Relaxed surfaces of MnTi5TaAlO16 (Cmm2)

Miller indices refer to the conventional cell with roughly a = 6.5 Å, b = 6.5 Å, c = 11.8 Å. A slab's termination, or an adsorbate's site, needn't be the most stable one. Unless it was free, the lattice is the bulk crystal's, which may come from another functional.

A (010) slab (6 Al, 6 Mn, 96 O, 6 Ta and 30 Ti atoms), relaxed in r2SCAN+U with the first 48 atoms held:
144
Lattice="11.8199 0 0 0 12.8652 0 0 0 23.9985" pbc="T T F"
O 4.374 3.218 6.243
O 4.373 9.651 6.243
O 1.401 3.219 6.315
O 7.414 3.216 6.268
O 10.423 3.217 6.302
O 7.414 9.648 6.268
O 1.4 9.651 6.313
O 10.423 9.65 6.302
O 8.872 1.196 7.348
Ti 2.863 3.216 7.349
Ti 8.934 3.219 7.311
O 8.871 5.24 7.348
Ti 2.861 9.649 7.35
Ti 8.934 9.652 7.311
O 8.871 11.672 7.35
O 0.007 1.237 7.379
O 2.99 1.189 7.388
O 5.861 1.179 7.357
Ta 5.852 3.219 7.402
O 0.006 5.199 7.379
O 2.99 5.245 7.39
O 5.862 5.256 7.356
O 2.99 7.622 7.388
O 5.861 7.612 7.357
O 8.872 7.629 7.35
O 0.006 7.669 7.379
Ta 5.851 9.651 7.4
O 0.005 11.632 7.379
O 2.99 11.677 7.39
O 5.862 11.688 7.356
Mn 11.814 3.218 7.489
Mn 11.815 9.65 7.487
Ti 1.546 0 7.644
Al 4.417 0.001 7.622
Ti 7.39 0.004 7.618
Ti 10.388 0.002 7.64
Ti 1.546 6.432 7.644
Al 4.417 6.434 7.622
Ti 7.39 6.436 7.618
Ti 10.388 6.434 7.641
O 1.448 3.216 8.798
O 4.488 3.217 8.844
O 7.392 3.219 8.817
O 10.367 3.218 8.79
O 1.449 9.649 8.797
O 4.488 9.649 8.843
O 10.366 9.65 8.79
O 7.391 9.65 8.817
O 1.542 0.006 9.461
O 4.442 0.006 9.46
O 7.406 0.014 9.469
O 10.315 0.012 9.457
O 1.434 6.428 9.502
O 4.426 6.428 9.455
O 7.418 6.425 9.464
O 10.418 6.43 9.498
Ti 8.942 0.009 10.749
Ti 1.573 3.166 10.732
Al 4.452 3.217 10.722
Ti 7.421 3.23 10.732
Ti 10.413 3.229 10.711
Ti 2.924 6.405 10.747
Ti 1.587 9.628 10.747
Ti 7.412 9.676 10.743
Ti 10.436 9.681 10.745
Ti 2.922 12.827 10.746
Mn 0.021 0.002 10.776
Ta 5.842 0.013 10.769
O 0.012 1.912 10.77
O 3.007 1.948 10.759
O 8.884 1.937 10.774
O 5.907 1.957 10.773
O 0.008 4.547 10.76
O 2.998 4.505 10.754
O 5.902 4.491 10.769
O 8.892 4.522 10.77
Mn 0.023 6.43 10.753
Ta 5.843 6.44 10.759
Ti 8.94 6.47 10.75
O 0.02 8.32 10.757
O 8.89 8.334 10.756
O 3.003 8.354 10.753
O 5.907 8.371 10.759
Al 4.455 9.643 10.753
O 3.016 10.923 10.756
O 5.909 10.926 10.761
O 0.019 10.967 10.765
O 8.889 10.951 10.757
O 1.437 6.434 12.003
O 7.423 6.432 12.049
O 10.421 6.427 12.015
O 1.558 -0.001 12.083
O 4.438 0.012 12.08
O 7.411 0.005 12.066
O 10.293 0.014 12.103
O 4.419 6.421 12.058
O 1.453 3.215 12.726
O 4.45 3.22 12.668
O 7.378 3.222 12.736
O 4.488 9.649 12.67
O 7.393 9.648 12.693
O 1.465 9.653 12.714
O 10.366 9.654 12.721
O 10.382 3.215 12.767
Al 4.426 0.018 13.909
Ti 10.368 0.011 13.899
Ti 3.07 3.206 13.946
Al 4.421 6.418 13.888
Ti 10.392 6.42 13.864
Ti 1.547 6.459 13.853
Ti 7.396 6.454 13.884
Ti 1.56 12.844 13.882
Ti 7.394 12.855 13.899
Mn 0.012 3.207 14.01
Mn 0.004 9.661 14.016
O 0.036 5.185 14.147
O 2.973 5.215 14.124
O 3.003 7.606 14.127
O 5.869 7.602 14.144
O 0.01 7.659 14.128
Ta 5.867 9.654 14.104
O 0.01 11.639 14.137
O 2.997 1.23 14.173
O 5.869 1.197 14.181
O 8.854 1.214 14.228
O 0.035 1.254 14.158
Ta 5.989 3.22 14.174
Ti 9.005 3.215 14.219
O 5.871 5.248 14.152
O 8.881 5.23 14.177
O 8.892 7.62 14.15
Ti 2.883 9.663 14.162
Ti 8.947 9.655 14.192
O 3.026 11.691 14.183
O 5.87 11.693 14.176
O 8.86 11.675 14.211
O 1.383 3.226 15.242
O 4.393 3.242 15.221
O 10.464 3.222 15.241
O 1.412 9.647 15.189
O 7.423 9.622 15.24
O 10.433 9.646 15.205
O 7.453 3.242 15.326
O 4.39 9.627 15.268
